Relaxed structures: Fm-3m Ag(100) on R-3m CuGaO2(01-12)

2 cells of Ag(100) on 1 of CuGaO2(01-12), with [011] along [2-1-10]; the film is strained by +3.5% and +2.5% in the plane and −4.2% along its normal. The learned potential PET-MAD placed the film on the substrate, for up to three pairs of terminations. DFT then relaxed up to 6 Å on each side of the interface, with the rest of the substrate held and the rest of the film rigid, and the same atoms of each slab alone.

The interface (Ag12Cu9Ga9O18), relaxed in r2SCAN+rVV10:
48
Lattice="2.96 0 0 0 5.9763 0 0 0 46.08" pbc="T T F"
O 2.959 1.851 6.865
Cu 0.001 0.082 7.434
Ga 1.479 2.864 7.451
O 0.001 4.229 7.819
O 1.481 2.615 9.369
Ga 0 3.848 9.803
Cu 1.483 0.838 9.869
O 1.481 5.037 10.342
O 0 3.352 11.742
Cu 0 1.578 12.271
Ga 1.48 4.566 12.271
O 0 5.78 12.8
O 1.48 4.085 14.198
Cu 1.48 2.311 14.727
Ga 0 5.299 14.727
O 1.48 0.537 15.257
O 0 4.818 16.654
Ga 1.48 0.056 17.184
Cu 0 3.044 17.184
O 0 1.27 17.713
O 1.48 5.551 19.111
Ga 0 0.789 19.64
Cu 1.48 3.777 19.64
O 1.48 2.003 20.169
O 0 0.308 21.567
Ga 1.48 1.522 22.096
Cu 0 4.51 22.096
O 0 2.733 22.616
O 1.48 1.062 24.032
Ga 0 2.272 24.545
Cu 1.48 5.258 24.489
O 1.48 3.495 25.022
O 0 1.88 26.516
Ga 1.48 3.165 26.949
Cu 0.001 0.123 27.125
O 0 4.282 27.466
Ag 1.493 1.339 29.418
Ag 1.494 4.365 29.622
Ag 0.014 2.806 31.418
Ag 0.014 5.892 31.461
Ag 1.495 1.377 33.428
Ag 1.495 4.347 33.38
Ag 0.015 2.865 35.365
Ag 0.015 5.853 35.365
Ag 1.492 1.37 37.329
Ag 1.492 4.358 37.329
Ag 0.011 2.866 39.243
Ag 0.011 5.854 39.243

The strained slab of Fm-3m Ag(100) alone (Ag12), relaxed in r2SCAN+rVV10:
12
Lattice="2.96 0 0 0 5.9763 0 0 0 23.04" pbc="T T F"
Ag 1.494 1.401 6.668
Ag 1.494 4.389 6.668
Ag 0.016 2.893 8.582
Ag 0.016 5.882 8.582
Ag 1.497 1.399 10.546
Ag 1.497 4.387 10.546
Ag 0.018 2.893 12.494
Ag 0.018 5.881 12.494
Ag 1.495 1.398 14.458
Ag 1.495 4.386 14.458
Ag 0.014 2.894 16.372
Ag 0.014 5.882 16.372
